Relaxed crystal structures

MoSeS (P-6m2), relaxed in r2SCAN+D4:
{"group": "P-6m2", "cell": {"a": 3.238, "c": 12.829}, "sites": [["Mo", "1c", "1/3", "2/3", 0], ["Mo", "1f", "2/3", "1/3", 0.5], ["S", "2i", "2/3", "1/3", 0.1196], ["Se", "2h", "1/3", "2/3", 0.3691]]}

WMo2Se4S2 (P-6m2), relaxed in r2SCAN+D4:
{"group": "P-6m2", "cell": {"a": 3.257, "c": 20.066}, "sites": [["W", "1c", "1/3", "2/3", 0], ["S", "2i", "2/3", "1/3", 0.0764], ["Se", "2h", "1/3", "2/3", 0.2366], ["Mo", "2i", "2/3", "1/3", 0.32], ["Se", "2h", "1/3", "2/3", 0.4034]]}

MoSe2 (P63/mmc), relaxed in rev-vdW-DF2:
{"group": "P6_3/mmc", "cell": {"a": 3.302, "c": 13.031}, "sites": [["Mo", "2c", "1/3", "2/3", 0.25], ["Se", "4f", "1/3", "2/3", 0.6213]]}

MoSeS (P63mc), relaxed in r2SCAN+D4:
{"group": "P6_3mc", "cell": {"a": 3.24, "c": 12.791}, "sites": [["Mo", "2b", "1/3", "2/3", 0.25], ["S", "2b", "1/3", "2/3", 0.6313], ["Se", "2b", "1/3", "2/3", 0.8822]]}

MoSe2 (R3m), relaxed in r2SCAN+D4:
{"group": "R3m", "cell": {"a": 3.334, "c": 19.634}, "sites": [["Mo", "3a", 0, 0, 0], ["Se", "3a", 0, 0, 0.2495], ["Se", "3a", 0, 0, 0.4172]]}

WMo2Se6 (P-6m2), relaxed in r2SCAN+D4:
{"group": "P-6m2", "cell": {"a": 3.305, "c": 20.386}, "sites": [["W", "1c", "1/3", "2/3", 0], ["Se", "2i", "2/3", "1/3", 0.0816], ["Se", "2h", "1/3", "2/3", 0.2423], ["Mo", "2i", "2/3", "1/3", 0.3236], ["Se", "2h", "1/3", "2/3", 0.4048]]}

Mo2Se3S (P3m1), relaxed in r2SCAN+D4:
{"group": "P3m1", "cell": {"a": 3.273, "c": 12.992}, "sites": [["Mo", "1b", "1/3", "2/3", 0], ["S", "1c", "2/3", "1/3", 0.8839], ["Se", "1c", "2/3", "1/3", 0.1292], ["Se", "1b", "1/3", "2/3", 0.3818], ["Mo", "1c", "2/3", "1/3", 0.5101], ["Se", "1b", "1/3", "2/3", 0.6385]]}

MoSe2 (P-6m2), relaxed in r2SCAN+D4:
{"group": "P-6m2", "cell": {"a": 3.333, "c": 7.175}, "sites": [["Mo", "1a", 0, 0, 0], ["Se", "2h", "1/3", "2/3", 0.2297]]}
